Relaxed structures: V5CoSi2

In V5CoSi2, every V atom was replaced by Ti, Nb or Ta. Each began in the structure of V5CoSi2, and the atoms and the lattice relaxed within its symmetry.

V5CoSi2 (P-4m2), relaxed in optB86b-vdW (VASP):
{"group": "P-4m2", "cell": {"a": 4.604, "c": 4.637}, "sites": [["Co", "1d", 0, 0, 0.5], ["Si", "2g", 0, 0.5, 0.7486], ["V", "1a", 0, 0, 0], ["V", "4k", 0.25, 0.5, 0.2466]]}

V5CoSi2 (P-4m2), relaxed in MS0 (VASP):
{"group": "P-4m2", "cell": {"a": 4.616, "c": 4.619}, "sites": [["Co", "1d", 0, 0, 0.5], ["Si", "2g", 0, 0.5, 0.7456], ["V", "1a", 0, 0, 0], ["V", "4k", 0.2502, 0.5, 0.2462]]}

V5CoSi2 (P-4m2), relaxed in HSE06 (our DFT code):
{"group": "P-4m2", "cell": {"a": 4.584, "c": 4.604}, "sites": [["Co", "1d", 0, 0, 0.5], ["Si", "2g", 0, 0.5, 0.7466], ["V", "1a", 0, 0, 0], ["V", "4k", 0.2497, 0.5, 0.2448]]}

Ti5CoSi2 (P-4m2), relaxed in PBEsol (our DFT code):
{"group": "P-4m2", "cell": {"a": 4.807, "c": 4.843}, "sites": [["Co", "1d", 0, 0, 0.5], ["Si", "2g", 0, 0.5, 0.762], ["Ti", "1a", 0, 0, 0], ["Ti", "4k", 0.2454, 0.5, 0.2604]]}

Ti5CoSi2 (P-4m2), relaxed in optB86b-vdW (VASP):
{"group": "P-4m2", "cell": {"a": 4.839, "c": 4.864}, "sites": [["Co", "1d", 0, 0, 0.5], ["Si", "2g", 0, 0.5, 0.7623], ["Ti", "1a", 0, 0, 0], ["Ti", "4k", 0.2462, 0.5, 0.2603]]}

Ti5CoSi2 (P-4m2), relaxed in MS0 (VASP):
{"group": "P-4m2", "cell": {"a": 4.87, "c": 4.871}, "sites": [["Co", "1d", 0, 0, 0.5], ["Si", "2g", 0, 0.5, 0.7625], ["Ti", "1a", 0, 0, 0], ["Ti", "4k", 0.2465, 0.5, 0.2605]]}

Nb5CoSi2 (P-4m2), relaxed in PBEsol (our DFT code):
{"group": "P-4m2", "cell": {"a": 4.977, "c": 4.933}, "sites": [["Co", "1d", 0, 0, 0.5], ["Nb", "1a", 0, 0, 0], ["Nb", "4k", 0.2486, 0.5, 0.2508], ["Si", "2g", 0, 0.5, 0.7509]]}

Nb5CoSi2 (P-4m2), relaxed in optB86b-vdW (VASP):
{"group": "P-4m2", "cell": {"a": 5.007, "c": 4.953}, "sites": [["Co", "1d", 0, 0, 0.5], ["Nb", "1a", 0, 0, 0], ["Nb", "4k", 0.2487, 0.5, 0.2508], ["Si", "2g", 0, 0.5, 0.7511]]}

Nb5CoSi2 (P-4m2), relaxed in MS0 (VASP):
{"group": "P-4m2", "cell": {"a": 5.003, "c": 4.938}, "sites": [["Co", "1d", 0, 0, 0.5], ["Nb", "1a", 0, 0, 0], ["Nb", "4k", 0.2489, 0.5, 0.2504], ["Si", "2g", 0, 0.5, 0.7495]]}

Ta5CoSi2 (P-4m2), relaxed in PBEsol (our DFT code):
{"group": "P-4m2", "cell": {"a": 5.019, "c": 4.888}, "sites": [["Co", "1d", 0, 0, 0.5], ["Si", "2g", 0, 0.5, 0.7523], ["Ta", "1a", 0, 0, 0], ["Ta", "4k", 0.2499, 0.5, 0.2497]]}

Ta5CoSi2 (P-4m2), relaxed in optB86b-vdW (VASP):
{"group": "P-4m2", "cell": {"a": 5.054, "c": 4.912}, "sites": [["Co", "1d", 0, 0, 0.5], ["Si", "2g", 0, 0.5, 0.7522], ["Ta", "1a", 0, 0, 0], ["Ta", "4k", 0.25, 0.5, 0.2497]]}

Ta5CoSi2 (P-4m2), relaxed in MS0 (VASP):
{"group": "P-4m2", "cell": {"a": 5.013, "c": 4.885}, "sites": [["Co", "1d", 0, 0, 0.5], ["Si", "2g", 0, 0.5, 0.7506], ["Ta", "1a", 0, 0, 0], ["Ta", "4k", 0.2499, 0.5, 0.2494]]}

Ta5CoSi2 (P-4m2), relaxed in HSE06 (our DFT code):
{"group": "P-4m2", "cell": {"a": 5.052, "c": 4.894}, "sites": [["Co", "1d", 0, 0, 0.5], ["Si", "2g", 0, 0.5, 0.754], ["Ta", "1a", 0, 0, 0], ["Ta", "4k", 0.2504, 0.5, 0.2489]]}

Ta5CoSi2 (P-4m2), held on the lattice of V5CoSi2, relaxed in r2SCAN (our DFT code):
{"group": "P-4m2", "cell": {"a": 4.604, "c": 4.631}, "sites": [["Co", "1d", 0, 0, 0.5], ["Si", "2g", 0, 0.5, 0.7462], ["Ta", "1a", 0, 0, 0], ["Ta", "4k", 0.2486, 0.5, 0.2512]]}

Ta5CoSi2 (P-4m2), held on the lattice of V5CoSi2, relaxed in PBEsol (our DFT code):
{"group": "P-4m2", "cell": {"a": 4.576, "c": 4.617}, "sites": [["Co", "1d", 0, 0, 0.5], ["Si", "2g", 0, 0.5, 0.7457], ["Ta", "1a", 0, 0, 0], ["Ta", "4k", 0.2486, 0.5, 0.2512]]}

Ta5CoSi2 (P-4m2), held on the lattice of V5CoSi2, relaxed in optB86b-vdW (VASP):
{"group": "P-4m2", "cell": {"a": 4.604, "c": 4.638}, "sites": [["Co", "1d", 0, 0, 0.5], ["Si", "2g", 0, 0.5, 0.7458], ["Ta", "1a", 0, 0, 0], ["Ta", "4k", 0.2487, 0.5, 0.2513]]}

Ta5CoSi2 (P-4m2), held on the lattice of V5CoSi2, relaxed in MS0 (VASP):
{"group": "P-4m2", "cell": {"a": 4.617, "c": 4.619}, "sites": [["Co", "1d", 0, 0, 0.5], ["Si", "2g", 0, 0.5, 0.7453], ["Ta", "1a", 0, 0, 0], ["Ta", "4k", 0.2488, 0.5, 0.2507]]}
